Relaxed structures from a DFT study of interstitial H in amorphous Ga-Zn oxide (Ga:Zn = 1:2)

They can include metastable forms and reference structures, such as a clean host or a free molecule. Learned potentials proposed many of the starting structures, and made any amorphous part.

A periodic cell (Ga24HO84Zn48, charge +1), relaxed in HSE06:
157
Lattice="12.448 0 0 0 12.448 0 0 0 12.448" pbc="T T T"
Zn 12.285 10.45 0.018
O 6.479 0.039 0.079
Zn 8.909 2.727 0.12
O 10.805 5.91 0.244
Ga 8.335 12.238 0.19
O 11.445 12.172 0.193
Ga 11.725 4.337 0.286
Zn 6.436 4.364 0.259
Zn 9.351 8.982 0.253
Ga 8.993 5.779 0.372
Zn 4.785 7.318 0.491
O 10.789 2.823 0.551
Zn 11.92 7.412 0.676
O 2.92 12.396 0.652
O 2.937 7.66 0.82
Zn 12.058 1.431 0.906
Ga 2.482 1.693 0.895
O 7.109 2.677 0.959
O 5.753 9.043 1.129
O 4.072 2.538 1.184
O 6.077 6.049 1.235
Zn 5.631 1.336 1.285
O 0.617 4.689 1.417
Zn 7.202 7.722 1.467
Zn 2.193 10.767 1.459
O 9.003 12.025 1.84
O 8.8 8.547 2.061
O 0.309 10.701 2.086
O 1.163 1.914 2.227
O 8.72 5.277 2.158
Zn 10.855 11.592 2.211
O 0.057 7.852 2.467
Zn 2.539 7.325 2.674
Ga 4.993 9.565 2.758
O 3.527 10.626 2.786
Zn 7.445 2.515 2.883
Zn 6.885 5.392 2.922
Ga 1.017 3.826 2.967
O 6.408 0.849 3.062
Zn 4.25 3.253 3.069
Zn 7.654 11.805 3.173
O 9.268 2.529 3.325
O 2.732 4.451 3.27
O 4.362 7.903 3.346
O 11.47 0.627 3.386
Ga 12.373 9.479 3.379
Zn 9.784 4.365 3.514
O 6.429 10.389 3.509
O 6.094 3.777 3.67
Zn 11.958 6.477 3.734
O 10.62 10.044 3.662
Ga 0.729 1.057 3.845
Ga 9.281 8.629 3.763
O 11.769 4.582 3.974
Zn 3.486 12.081 4.014
O 7.086 6.867 4.176
O 3.884 1.689 4.262
Ga 10.072 1.313 4.352
O 1.603 6.829 4.363
O 10.279 7.248 4.565
O 1.64 12.208 4.639
O 1.022 2.7 4.676
Zn 5.649 0.993 4.845
Ga 5.424 7.37 4.784
Zn 2.836 5.399 4.905
O 9.007 12.334 4.857
O 0.591 9.488 5.121
O 8.423 9.329 5.235
O 8.636 4.41 5.388
Zn 8.493 6.345 5.402
Zn 6.536 10.243 5.407
Zn 9.88 10.701 5.41
Zn 6.77 3.701 5.518
O 4.599 5.92 5.509
O 4.738 11.766 5.533
Zn 2.758 2.426 5.663
Zn 12.058 3.605 5.682
Ga 1.267 7.937 5.795
O 10.765 2.125 5.89
O 5.465 8.744 5.941
O 6.925 1.725 6.123
Zn 0.956 11.266 6.159
Zn 10.636 7.907 6.467
Zn 8.231 0.362 6.613
O 2.833 4.251 6.572
O 12.33 6.995 6.659
Zn 9.335 3.291 6.846
O 2.564 7.953 7.042
Zn 3.987 9.315 6.954
O 7.378 11.071 7.049
Ga 3.689 12.214 6.963
Ga 4.482 5.077 7.128
O 8.908 7.185 7.1
O 10.337 9.773 7.067
O 2.668 1.253 7.178
O 5.813 3.895 7.219
Zn 8.286 9.119 7.34
O 2.549 10.753 7.25
O 11.976 12.124 7.327
H 0.077 6.732 7.572
Ga 11.361 1.455 7.745
O 12.225 3.37 7.659
O 9.437 1.349 7.886
Zn 6.004 2.089 7.869
Zn 1.632 3.991 8.046
O 5.021 0.361 8.194
O 9.559 4.343 8.41
Ga 11.27 10.708 8.354
Ga 6.124 11.313 8.39
O 5.026 9.9 8.488
O 4.141 6.118 8.58
Ga 9.098 6.141 8.616
Ga 2.591 7.091 8.64
O 1.262 5.835 8.925
Zn 2.974 1.187 9.112
Zn 11.352 4.695 9.079
Zn 1.806 10.323 9.143
O 0.012 9.567 9.152
O 10.775 6.618 9.298
O 8.021 9.016 9.316
O 7.48 5.987 9.401
Zn 8.542 1.172 9.549
O 11.765 1.482 9.648
O 6.957 2.272 9.585
O 2.172 2.924 9.582
O 10.128 11.312 9.688
O 7.248 11.929 9.733
O 2.224 12.012 9.921
Zn 7.275 4.171 10.02
O 2.695 8.435 9.952
Ga 8.489 10.565 10.095
Zn 11.644 8.069 10.229
Zn 4.617 9.125 10.159
Zn 4.685 5.84 10.431
Ga 0.632 2.463 10.457
Zn 7.272 7.549 10.49
Zn 6.036 0.945 10.746
O 12.374 4.235 10.849
Ga 1.335 5.503 10.798
Zn 10.874 0.274 10.894
O 4.133 1.315 10.876
O 5.511 4.214 11.018
O 5.352 7.57 11.036
Zn 3.79 3.282 11.155
O 2.996 5.1 11.294
O 4.594 10.706 11.263
Ga 3.334 12.013 11.356
O 9.062 1.01 11.453
O 0.683 7.129 11.459
O 8.349 4.423 11.756
Ga 2.095 8.311 11.775
O 8.243 10.468 11.939
O 11.15 8.923 12.033
O 1.135 1.953 12.104
O 1.682 10.031 12.128
O 8.278 7.379 12.184
Zn 6.062 10.551 12.445

A periodic cell (Ga24HO84Zn48, charge +1), relaxed in r2SCAN:
157
Lattice="12.448 0 0 0 12.448 0 0 0 12.448" pbc="T T T"
Zn 6.085 10.507 0.01
Zn 12.332 10.454 0.043
Zn 8.93 2.692 0.143
O 6.503 12.439 0.068
Zn 9.372 8.965 0.249
O 11.398 12.115 0.186
Ga 8.365 12.209 0.18
Zn 6.443 4.335 0.277
Ga 11.745 4.293 0.33
O 10.831 5.887 0.319
Ga 9.023 5.738 0.395
Zn 4.761 7.252 0.514
O 10.79 2.78 0.609
Zn 11.964 7.372 0.732
O 3.081 12.351 0.67
O 2.932 7.663 0.83
Zn 12.054 1.372 0.911
Ga 2.49 1.626 0.857
O 7.095 2.627 0.914
O 4.07 2.541 1.101
O 5.744 8.985 1.1
O 6.074 6.015 1.232
Zn 5.608 1.288 1.254
O 0.674 4.662 1.424
Zn 2.246 10.736 1.415
Zn 7.202 7.674 1.53
O 9.012 11.99 1.837
O 8.765 8.611 2.029
O 0.381 10.709 2.087
O 1.199 1.85 2.192
O 8.693 5.275 2.17
Zn 10.866 11.537 2.182
O 0.144 7.823 2.507
Zn 2.473 7.337 2.682
Ga 4.962 9.514 2.723
O 3.474 10.546 2.824
Zn 7.431 2.505 2.851
Zn 6.866 5.361 2.945
O 6.411 0.831 3.023
Zn 4.266 3.222 3.018
Ga 1.067 3.796 2.958
O 9.266 2.544 3.204
Zn 7.655 11.773 3.161
O 11.486 0.607 3.31
O 2.785 4.427 3.266
O 4.351 7.854 3.327
Ga 0.016 9.476 3.389
O 6.361 10.414 3.446
Zn 9.81 4.372 3.483
O 10.692 10.038 3.619
O 6.084 3.743 3.668
Ga 9.309 8.658 3.715
Ga 0.752 0.997 3.811
Zn 11.996 6.478 3.875
O 11.77 4.564 3.959
Zn 3.508 12.063 3.966
O 7.09 6.914 4.102
Ga 10.068 1.33 4.24
O 3.89 1.646 4.205
O 1.642 6.788 4.384
O 10.237 7.254 4.52
O 1.065 2.663 4.6
O 1.675 12.184 4.666
Zn 5.666 1.002 4.805
Ga 5.434 7.38 4.772
O 9.006 12.358 4.797
Zn 2.896 5.391 4.893
O 8.403 9.482 5.083
O 0.631 9.449 5.151
O 8.61 4.424 5.313
Zn 8.509 6.357 5.332
Zn 6.452 10.342 5.349
Zn 9.95 10.761 5.334
Zn 6.795 3.674 5.525
O 4.655 5.915 5.525
O 4.771 11.763 5.508
Zn 2.775 2.424 5.609
Zn 12.101 3.557 5.615
O 10.735 2.124 5.771
Ga 1.198 7.834 5.859
O 5.492 8.768 5.932
O 6.912 1.7 6.112
Zn 0.997 11.184 6.154
O 12.264 6.837 6.543
Zn 10.678 7.884 6.474
Zn 8.313 0.423 6.58
O 2.874 4.223 6.563
Zn 9.544 3.422 6.738
Ga 3.688 12.238 6.911
O 8.81 7.299 7.014
Zn 4.029 9.26 7.009
O 10.338 9.78 6.989
O 7.405 11.098 7.013
Ga 4.505 5.053 7.139
O 2.553 7.942 7.066
Zn 8.299 9.202 7.069
O 2.705 1.29 7.167
O 5.864 3.892 7.249
O 2.647 10.724 7.268
O 12.004 12.09 7.269
O 12.439 3.082 7.462
Ga 11.463 1.451 7.711
O 9.505 1.422 7.862
Zn 6.022 2.075 7.863
O 10.131 4.771 7.929
Zn 1.693 3.795 8.025
O 5.012 0.348 8.179
Zn 11.829 5.743 8.175
Ga 11.287 10.687 8.293
Ga 6.133 11.354 8.344
Ga 9.169 6.234 8.519
O 5.31 9.729 8.525
O 4.11 6.085 8.592
Ga 2.53 7.03 8.63
O 1.233 5.725 8.949
H 6.83 9.153 8.993
Zn 3.003 1.19 9.118
O 0.06 9.62 9.14
Zn 1.836 10.328 9.144
O 10.69 7.088 9.165
O 7.786 9.008 9.274
O 7.608 5.882 9.356
Zn 8.624 1.193 9.519
O 11.798 1.399 9.637
O 7.005 2.257 9.569
O 2.193 2.89 9.652
O 10.118 11.217 9.652
O 7.267 11.949 9.694
O 2.702 8.388 9.943
O 2.311 11.991 9.901
Zn 7.251 4.128 10.048
Ga 8.458 10.577 10.073
Zn 4.587 9.069 10.187
Zn 11.667 8.222 10.303
Zn 4.595 5.788 10.45
Ga 0.593 2.46 10.481
Zn 7.239 7.261 10.616
Zn 6.103 0.952 10.765
Zn 10.903 0.216 10.864
O 4.201 1.298 10.866
Ga 1.299 5.431 10.859
O 5.515 4.202 11.025
O 12.428 4.163 11.01
O 5.35 7.494 11.034
O 4.656 10.671 11.218
Zn 3.798 3.244 11.253
Ga 3.413 12.002 11.341
O 9.084 0.979 11.428
O 2.986 5.076 11.35
O 0.669 7.113 11.454
O 8.357 4.395 11.766
Ga 2.091 8.28 11.769
O 8.253 10.426 11.902
O 1.135 1.73 12.058
O 11.19 8.921 12.113
O 1.712 10.027 12.085
O 8.305 7.344 12.201

A periodic cell (Ga24HO84Zn48, charge +1), relaxed in HSE06:
157
Lattice="12.448 0 0 0 12.448 0 0 0 12.448" pbc="T T T"
Zn 8.934 2.694 0.133
Zn 12.335 10.444 0.06
O 6.503 12.441 0.058
Zn 9.36 8.964 0.246
O 11.417 12.117 0.19
Ga 8.357 12.204 0.17
Zn 6.443 4.336 0.273
Ga 11.747 4.293 0.328
O 10.829 5.879 0.336
Ga 9.023 5.736 0.403
Zn 4.768 7.261 0.513
O 10.796 2.781 0.595
Zn 11.957 7.371 0.732
O 3.067 12.35 0.654
O 2.934 7.65 0.825
Zn 12.07 1.382 0.888
Ga 2.494 1.622 0.862
O 7.1 2.629 0.91
O 4.069 2.526 1.116
O 5.747 8.993 1.105
O 6.077 6.016 1.234
Zn 5.621 1.291 1.252
O 0.673 4.639 1.423
Zn 2.248 10.738 1.414
Zn 7.201 7.677 1.518
O 9.007 11.968 1.817
O 8.773 8.589 2.03
O 0.385 10.701 2.095
O 1.195 1.833 2.187
O 8.69 5.271 2.171
Zn 10.868 11.549 2.185
O 0.14 7.822 2.512
Zn 2.484 7.34 2.684
Ga 4.973 9.521 2.727
Zn 7.433 2.51 2.844
O 3.496 10.56 2.807
Zn 6.864 5.365 2.947
O 6.415 0.835 3.023
Zn 4.26 3.215 3.027
Ga 1.062 3.787 2.959
O 9.268 2.538 3.206
Zn 7.658 11.782 3.152
O 11.482 0.592 3.339
O 2.774 4.415 3.278
O 4.355 7.867 3.33
Ga 0.009 9.471 3.388
O 6.371 10.415 3.449
Zn 9.807 4.364 3.488
O 10.689 10.03 3.613
O 6.087 3.742 3.667
Ga 9.315 8.653 3.709
Ga 0.75 0.986 3.801
Zn 12.001 6.474 3.881
O 11.777 4.561 3.957
Zn 3.51 12.053 3.982
O 7.073 6.9 4.122
Ga 10.065 1.332 4.247
O 3.894 1.645 4.219
O 1.644 6.801 4.392
O 10.236 7.253 4.516
O 1.062 2.646 4.586
O 1.678 12.188 4.664
Zn 5.669 1 4.805
Ga 5.422 7.378 4.776
O 9.006 12.36 4.798
Zn 2.879 5.387 4.897
O 0.63 9.454 5.146
O 8.411 9.464 5.083
O 8.609 4.431 5.321
Zn 8.503 6.364 5.341
Zn 6.46 10.323 5.349
Zn 9.941 10.755 5.318
Zn 6.796 3.676 5.524
O 4.631 5.926 5.532
O 4.775 11.763 5.516
Zn 2.764 2.411 5.612
Zn 12.104 3.525 5.605
O 10.713 2.131 5.773
Ga 1.2 7.847 5.86
O 5.482 8.766 5.926
O 6.915 1.703 6.113
Zn 1.006 11.192 6.154
O 12.265 6.864 6.547
Zn 10.673 7.896 6.451
Zn 8.317 0.431 6.576
O 2.862 4.219 6.563
Zn 9.554 3.439 6.743
Ga 3.702 12.236 6.92
O 8.823 7.299 7.022
Zn 4.03 9.258 7.015
O 10.34 9.792 6.984
O 7.413 11.096 7.009
Ga 4.489 5.05 7.131
O 2.541 7.954 7.078
Zn 8.315 9.202 7.076
O 2.72 1.28 7.171
O 5.843 3.892 7.236
O 2.653 10.731 7.272
O 12.01 12.093 7.283
O 12.44 3.057 7.456
Ga 11.464 1.445 7.731
O 9.517 1.408 7.871
Zn 6.025 2.08 7.859
O 10.145 4.781 7.934
Zn 1.677 3.8 8.026
O 5.025 0.341 8.177
Zn 11.826 5.788 8.182
Ga 11.282 10.692 8.291
Ga 6.143 11.35 8.332
Ga 9.179 6.236 8.523
O 5.32 9.731 8.524
O 4.098 6.079 8.583
Ga 2.529 7.031 8.631
O 1.231 5.733 8.95
H 6.832 9.165 8.99
Zn 2.975 1.186 9.12
O 0.052 9.631 9.141
Zn 1.828 10.334 9.141
O 10.681 7.094 9.189
O 7.785 9.024 9.266
O 7.621 5.882 9.356
Zn 8.621 1.196 9.521
O 7.009 2.261 9.564
O 2.183 2.892 9.648
O 11.802 1.401 9.652
O 10.118 11.211 9.653
O 7.27 11.948 9.684
O 2.705 8.377 9.95
O 2.307 11.988 9.91
Zn 7.25 4.133 10.057
Ga 8.458 10.584 10.067
Zn 4.586 9.068 10.181
Zn 11.669 8.234 10.312
Zn 4.59 5.793 10.439
Ga 0.589 2.471 10.485
Zn 7.241 7.256 10.614
Zn 6.098 0.948 10.747
Zn 10.903 0.207 10.87
O 4.199 1.298 10.86
Ga 1.294 5.438 10.855
O 5.511 4.208 11.022
O 12.43 4.171 11.011
O 5.354 7.494 11.032
Zn 3.79 3.252 11.226
O 4.649 10.67 11.214
O 2.979 5.082 11.332
Ga 3.418 12.008 11.336
O 9.085 0.97 11.428
O 0.672 7.114 11.457
O 8.356 4.4 11.771
Ga 2.093 8.272 11.772
O 8.248 10.426 11.889
O 1.153 1.759 12.057
O 11.184 8.921 12.125
O 1.709 10.009 12.094
O 8.307 7.335 12.2
Zn 6.079 10.508 12.447

A periodic cell (Ga24HO84Zn48, charge +1), relaxed in r2SCAN:
157
Lattice="12.448 0 0 0 12.448 0 0 0 12.448" pbc="T T T"
O 10.791 5.932 0.047
Zn 6.084 10.542 0.022
O 6.502 0.017 0.093
Zn 12.232 10.344 0.106
Zn 8.876 2.69 0.155
Ga 11.666 4.276 0.212
O 11.374 12.076 0.211
Ga 8.369 12.225 0.197
Zn 6.436 4.378 0.283
Ga 8.97 5.782 0.367
Zn 9.367 9.008 0.389
Zn 4.713 7.294 0.498
O 10.745 2.797 0.624
O 2.974 12.371 0.717
Zn 11.972 1.353 0.949
Ga 2.421 1.657 0.868
O 7.052 2.667 0.935
O 2.885 7.668 0.889
Zn 12.253 6.921 1.044
O 4.014 2.57 1.082
O 5.688 9.026 1.106
Zn 5.576 1.323 1.248
O 6.046 6.048 1.233
O 0.429 4.896 1.444
Zn 7.144 7.712 1.424
Zn 2.167 10.729 1.466
O 8.996 12.053 1.872
O 8.613 8.667 2.104
O 0.3 10.676 2.141
O 1.128 2.034 2.183
O 8.731 5.344 2.154
Zn 10.826 11.524 2.236
O 0.124 7.777 2.7
Ga 4.953 9.554 2.746
Zn 2.529 7.352 2.782
O 3.445 10.562 2.842
Zn 7.389 2.541 2.87
Ga 0.982 3.933 2.946
Zn 6.885 5.433 2.942
O 6.37 0.866 3.017
Zn 4.209 3.303 2.993
O 9.227 2.577 3.224
O 2.72 4.554 3.182
Zn 7.609 11.807 3.153
O 11.462 0.686 3.259
O 4.383 7.884 3.364
Zn 9.777 4.401 3.505
Ga 12.356 9.463 3.45
O 6.35 10.437 3.495
O 6.047 3.815 3.645
O 10.58 10.018 3.667
Ga 0.715 1.119 3.798
Ga 9.153 8.63 3.79
O 11.753 4.598 3.986
Zn 3.459 12.093 3.971
Zn 11.958 6.516 4.138
Ga 10.035 1.346 4.243
O 3.859 1.713 4.165
O 7.106 6.915 4.181
O 1.702 6.822 4.495
O 1.075 2.756 4.613
O 10.15 7.259 4.574
O 1.618 12.27 4.619
Zn 5.622 1.036 4.792
Ga 5.446 7.402 4.816
O 8.968 12.382 4.811
Zn 2.904 5.369 4.908
O 8.325 9.428 5.228
O 0.569 9.493 5.197
O 8.587 4.416 5.326
Zn 8.478 6.337 5.442
Zn 6.449 10.353 5.404
Zn 9.82 10.745 5.375
Zn 6.745 3.708 5.509
O 4.658 5.924 5.542
O 4.734 11.816 5.493
Zn 2.773 2.423 5.613
Zn 12.085 3.579 5.637
O 10.731 2.143 5.768
Ga 1.185 7.899 5.906
O 5.467 8.783 5.982
O 6.873 1.742 6.09
Zn 0.954 11.268 6.122
O 12.206 6.878 6.512
Zn 10.611 7.953 6.474
Zn 8.234 0.439 6.59
O 2.897 4.23 6.574
Zn 9.48 3.401 6.758
Zn 3.956 9.319 6.95
Ga 3.714 12.272 6.942
O 10.275 9.816 7.035
O 8.829 7.282 7.092
O 7.34 11.143 7.055
O 2.727 1.335 7.196
Ga 4.516 5.074 7.161
O 2.482 8.024 7.161
O 2.58 10.807 7.191
O 11.957 12.178 7.23
O 5.886 3.928 7.275
Zn 8.191 9.167 7.302
O 12.429 3.131 7.485
Ga 11.421 1.509 7.702
O 9.458 1.466 7.854
Zn 6.024 2.096 7.873
O 10.144 4.758 7.919
Zn 1.735 3.727 8.019
Zn 11.862 5.689 8.139
O 5.028 0.384 8.217
Ga 11.194 10.831 8.244
Ga 6.11 11.311 8.433
O 4.932 9.943 8.531
O 4.127 6.11 8.614
Ga 9.202 6.21 8.565
Ga 2.549 7.041 8.678
H 12.306 8.839 8.947
O 0.152 9.758 8.86
O 1.254 5.724 8.956
Zn 2.046 10.315 9.092
Zn 3.075 1.179 9.157
O 10.767 7.031 9.239
O 7.897 9.032 9.296
O 7.65 5.904 9.425
Zn 8.608 1.16 9.531
O 11.766 1.406 9.626
O 7.009 2.264 9.581
O 2.204 2.869 9.669
O 10.135 11.279 9.681
O 7.269 11.931 9.754
O 2.295 11.993 9.928
O 2.647 8.403 9.993
Zn 7.265 4.141 10.051
Ga 8.485 10.528 10.106
Zn 4.631 9.073 10.19
Ga 0.601 2.412 10.456
Zn 4.658 5.795 10.463
Zn 7.286 7.508 10.46
Zn 6.104 0.941 10.764
Ga 1.37 5.37 10.844
Zn 10.91 0.235 10.904
O 4.201 1.275 10.927
O 0.006 4.137 10.972
O 5.537 4.193 11.028
Zn 11.172 7.38 11.008
O 5.369 7.515 11.04
Zn 3.853 3.224 11.335
O 4.596 10.648 11.302
O 9.082 1.004 11.449
O 3.042 5.049 11.377
Ga 3.369 11.988 11.399
O 0.704 6.97 11.599
O 8.35 4.396 11.782
Ga 2.023 8.283 11.816
O 8.283 10.449 11.957
O 1.053 1.737 12.081
O 1.638 10.021 12.135
O 8.301 7.397 12.166
O 11.177 8.755 12.354

A periodic cell (Ga24HO84Zn48, charge +1), relaxed in HSE06:
157
Lattice="12.448 0 0 0 12.448 0 0 0 12.448" pbc="T T T"
Zn 6.089 10.543 -0.001
O 6.498 0.025 0.085
Zn 8.877 2.69 0.147
O 10.8 5.925 0.065
Zn 12.239 10.339 0.101
Ga 11.665 4.265 0.195
O 11.396 12.084 0.215
Ga 8.357 12.223 0.189
Zn 6.447 4.391 0.282
Ga 8.981 5.783 0.381
Zn 9.353 9.009 0.386
Zn 4.726 7.308 0.491
O 10.746 2.795 0.613
O 2.954 12.371 0.703
Zn 11.982 1.361 0.936
Ga 2.419 1.654 0.872
O 7.055 2.675 0.935
O 2.889 7.652 0.887
O 4.007 2.564 1.082
Zn 12.314 6.837 1.077
O 5.695 9.037 1.105
Zn 5.588 1.331 1.247
O 6.049 6.053 1.242
O 0.435 4.855 1.434
Zn 7.144 7.717 1.414
Zn 2.166 10.729 1.466
O 8.994 12.036 1.852
O 8.619 8.648 2.106
O 0.298 10.652 2.14
O 1.126 2.018 2.185
O 8.73 5.34 2.159
Zn 10.831 11.529 2.232
O 0.069 7.756 2.712
Ga 4.974 9.568 2.744
Zn 2.586 7.356 2.789
O 3.466 10.569 2.825
Zn 7.39 2.548 2.866
O 6.373 0.874 3.017
Zn 4.206 3.298 2.998
Ga 0.979 3.917 2.95
Zn 6.883 5.439 2.95
O 9.228 2.57 3.228
O 2.708 4.54 3.194
Zn 7.617 11.824 3.151
O 11.459 0.674 3.278
O 4.416 7.9 3.362
Ga 12.339 9.446 3.441
Zn 9.773 4.392 3.514
O 6.361 10.45 3.499
O 6.048 3.816 3.648
O 10.573 10.014 3.663
Ga 0.713 1.106 3.792
Ga 9.154 8.626 3.788
O 11.765 4.594 3.982
Zn 3.458 12.077 3.986
Ga 10.034 1.344 4.247
O 3.859 1.712 4.168
Zn 11.943 6.51 4.167
O 7.096 6.901 4.205
O 1.729 6.853 4.484
O 1.071 2.738 4.604
O 10.133 7.258 4.58
O 1.619 12.271 4.618
Zn 5.618 1.035 4.79
Ga 5.445 7.402 4.826
O 8.969 12.385 4.813
Zn 2.89 5.373 4.911
O 8.33 9.415 5.229
O 0.562 9.495 5.183
O 8.588 4.417 5.339
Zn 6.456 10.337 5.406
Zn 9.81 10.739 5.364
Zn 6.747 3.709 5.513
O 4.638 5.938 5.547
Zn 8.476 6.34 5.457
O 4.731 11.82 5.502
Zn 2.766 2.411 5.61
Zn 12.084 3.546 5.627
O 10.715 2.143 5.769
Ga 1.193 7.914 5.891
O 5.455 8.785 5.979
O 6.867 1.744 6.093
Zn 0.955 11.267 6.118
O 12.211 6.889 6.477
Zn 10.605 7.963 6.461
Zn 8.232 0.447 6.585
O 2.885 4.228 6.568
Zn 9.49 3.409 6.77
Zn 3.954 9.318 6.962
O 10.276 9.825 7.032
Ga 3.719 12.273 6.952
O 8.841 7.283 7.105
O 7.345 11.144 7.053
O 2.743 1.336 7.2
Ga 4.5 5.074 7.152
O 2.465 8.037 7.168
O 2.579 10.817 7.197
O 11.953 12.177 7.237
O 5.864 3.93 7.265
Zn 8.203 9.166 7.311
O 12.428 3.103 7.477
Ga 11.418 1.502 7.716
O 9.463 1.465 7.859
Zn 6.023 2.104 7.871
O 10.164 4.772 7.917
Zn 1.725 3.714 8.009
Zn 11.867 5.732 8.134
O 5.032 0.38 8.219
Ga 11.184 10.836 8.243
Ga 6.114 11.311 8.423
O 4.941 9.945 8.53
O 4.113 6.111 8.601
Ga 9.222 6.213 8.571
Ga 2.544 7.047 8.675
O 0.136 9.767 8.866
O 1.252 5.737 8.955
H 12.289 8.857 8.978
Zn 2.025 10.331 9.091
Zn 3.063 1.183 9.164
O 10.776 7.039 9.251
O 7.897 9.039 9.302
O 7.674 5.902 9.426
Zn 8.602 1.159 9.531
O 11.767 1.402 9.637
O 7.012 2.269 9.577
O 2.19 2.87 9.663
O 10.125 11.284 9.675
O 7.268 11.93 9.744
O 2.296 11.996 9.938
O 2.643 8.392 10
Zn 7.271 4.146 10.065
Ga 8.482 10.534 10.104
Zn 4.619 9.078 10.187
Zn 4.652 5.798 10.447
Ga 0.597 2.416 10.454
Zn 7.291 7.503 10.458
Zn 6.1 0.939 10.749
Ga 1.369 5.366 10.833
Zn 10.905 0.225 10.91
O 4.199 1.28 10.927
O 0.004 4.141 10.962
O 5.542 4.208 11.032
Zn 11.181 7.37 11.032
O 5.369 7.517 11.031
O 4.593 10.654 11.296
O 9.079 0.996 11.45
Zn 3.866 3.234 11.352
O 3.038 5.051 11.358
Ga 3.376 11.996 11.397
O 0.711 6.955 11.62
O 8.359 4.403 11.791
Ga 2.023 8.271 11.822
O 8.259 10.454 11.948
O 1.061 1.775 12.085
O 1.642 10.001 12.143
O 8.302 7.384 12.17
O 11.14 8.807 12.29

A periodic cell (Ga24HO84Zn48, charge -1), relaxed in r2SCAN:
157
Lattice="12.448 0 0 0 12.448 0 0 0 12.448" pbc="T T T"
Zn 6.072 10.529 0.046
O 6.448 0.034 0.116
Zn 6.438 4.378 0.149
Zn 12.292 10.463 0.065
Zn 8.908 2.75 0.166
O 10.789 5.937 0.25
Ga 8.31 12.262 0.238
Ga 11.737 4.37 0.293
Ga 8.976 5.796 0.33
Zn 9.359 9.007 0.295
O 11.393 12.157 0.289
Zn 4.752 7.303 0.471
O 10.785 2.862 0.62
Zn 11.924 7.412 0.691
O 2.996 12.409 0.72
O 2.903 7.585 0.837
Ga 2.464 1.708 0.916
O 7.051 2.688 0.909
Zn 12.024 1.443 0.96
O 4.03 2.604 1.212
O 6.044 6.029 1.192
O 5.707 9.016 1.159
Zn 5.555 1.359 1.265
O 0.684 4.785 1.362
Zn 7.179 7.707 1.521
Zn 2.217 10.758 1.476
O 8.968 12.051 1.896
O 8.67 5.337 2.119
O 8.733 8.657 2.077
O 0.334 10.762 2.097
O 1.158 2.013 2.25
Zn 10.833 11.62 2.258
O 12.389 7.886 2.48
Zn 2.616 6.896 2.656
Zn 7.34 2.557 2.849
Ga 4.925 9.53 2.788
Zn 6.853 5.394 2.896
O 3.491 10.64 2.856
Ga 0.967 3.96 2.961
O 6.335 0.871 3.052
O 9.187 2.562 3.141
Zn 4.18 3.374 3.075
O 2.714 4.722 3.212
Zn 7.585 11.825 3.196
O 4.296 7.847 3.347
O 11.442 0.719 3.377
Zn 9.751 4.391 3.444
Ga 12.412 9.513 3.368
O 6.368 10.394 3.507
O 6.034 3.816 3.676
O 10.65 10.105 3.701
O 11.714 4.61 3.833
Zn 11.906 6.521 3.784
Ga 9.286 8.71 3.758
Ga 0.687 1.193 3.877
Zn 3.459 12.154 4.01
O 7.034 6.917 4.109
Ga 9.969 1.41 4.269
O 3.852 1.794 4.261
O 1.49 6.808 4.415
O 10.217 7.291 4.555
O 1.017 2.868 4.669
O 1.644 12.387 4.706
Ga 5.375 7.357 4.785
O 8.959 12.382 4.809
Zn 5.619 1.071 4.85
Zn 2.716 5.426 5.037
O 0.752 9.612 5.035
O 8.582 4.495 5.242
O 8.407 9.392 5.227
Zn 8.453 6.417 5.35
Zn 6.518 10.287 5.406
Zn 9.851 10.785 5.436
Zn 6.783 3.724 5.523
O 4.565 5.892 5.505
O 4.727 11.829 5.514
Zn 2.696 2.424 5.697
Zn 11.988 3.67 5.745
O 10.558 2.286 5.774
Ga 1.231 8.019 5.81
O 5.458 8.761 5.919
O 6.94 1.74 6.113
Zn 0.984 11.29 6.145
Zn 10.57 7.993 6.45
Zn 8.289 0.409 6.627
O 2.803 4.253 6.628
H 11.416 4.992 6.725
Zn 9.406 3.49 6.775
O 12.314 7.462 6.833
O 2.63 7.917 6.986
Zn 3.992 9.315 6.963
O 7.364 11.105 7.036
Ga 3.724 12.225 6.995
Ga 4.47 5.068 7.145
O 8.849 7.205 7.083
O 10.242 9.861 7.103
O 2.752 1.294 7.233
O 5.802 3.881 7.218
O 2.573 10.763 7.263
Zn 8.253 9.145 7.354
O 12.048 12.046 7.364
O 0.058 2.813 7.507
O 9.577 1.115 7.936
Ga 11.463 1.348 7.87
Zn 6.036 2.081 7.875
Zn 11.935 5.954 7.992
Zn 1.602 3.783 8.073
O 5.055 0.356 8.228
O 9.068 4.261 8.417
Ga 11.267 10.685 8.393
Ga 6.158 11.309 8.425
O 5.034 9.904 8.496
O 4.143 6.148 8.57
Ga 9.044 6.104 8.607
Ga 2.559 7.082 8.602
O 1.268 5.759 8.913
Zn 3.002 1.18 9.166
O 10.683 6.76 9.241
O 0.025 9.596 9.235
Zn 1.815 10.322 9.157
O 7.968 9.066 9.325
O 7.425 6.083 9.45
Zn 8.616 1.185 9.549
O 7.002 2.229 9.575
O 2.202 2.901 9.696
O 11.787 1.393 9.775
O 10.17 11.243 9.798
O 7.265 11.935 9.773
Zn 7.433 4.157 9.855
O 2.672 8.423 9.939
O 2.284 11.988 9.951
Ga 8.495 10.575 10.146
Zn 4.591 9.131 10.159
Zn 11.604 8.12 10.257
Zn 4.78 5.854 10.381
Ga 0.595 2.481 10.529
Zn 7.267 7.626 10.523
Zn 6.082 0.971 10.77
Ga 1.334 5.472 10.826
O 4.175 1.317 10.922
O 5.549 4.183 10.898
Zn 10.861 0.238 10.98
O 0.014 4.204 10.998
O 5.34 7.599 11.045
Zn 3.799 3.324 11.106
O 3.047 5.171 11.263
O 4.6 10.677 11.309
O 0.65 7.129 11.433
Ga 3.379 12.026 11.404
O 9.05 1.024 11.496
O 8.352 4.422 11.726
Ga 2.086 8.276 11.786
O 8.219 10.477 11.992
O 1.111 1.791 12.126
O 11.144 8.947 12.06
O 8.262 7.424 12.213
O 1.69 10.008 12.166
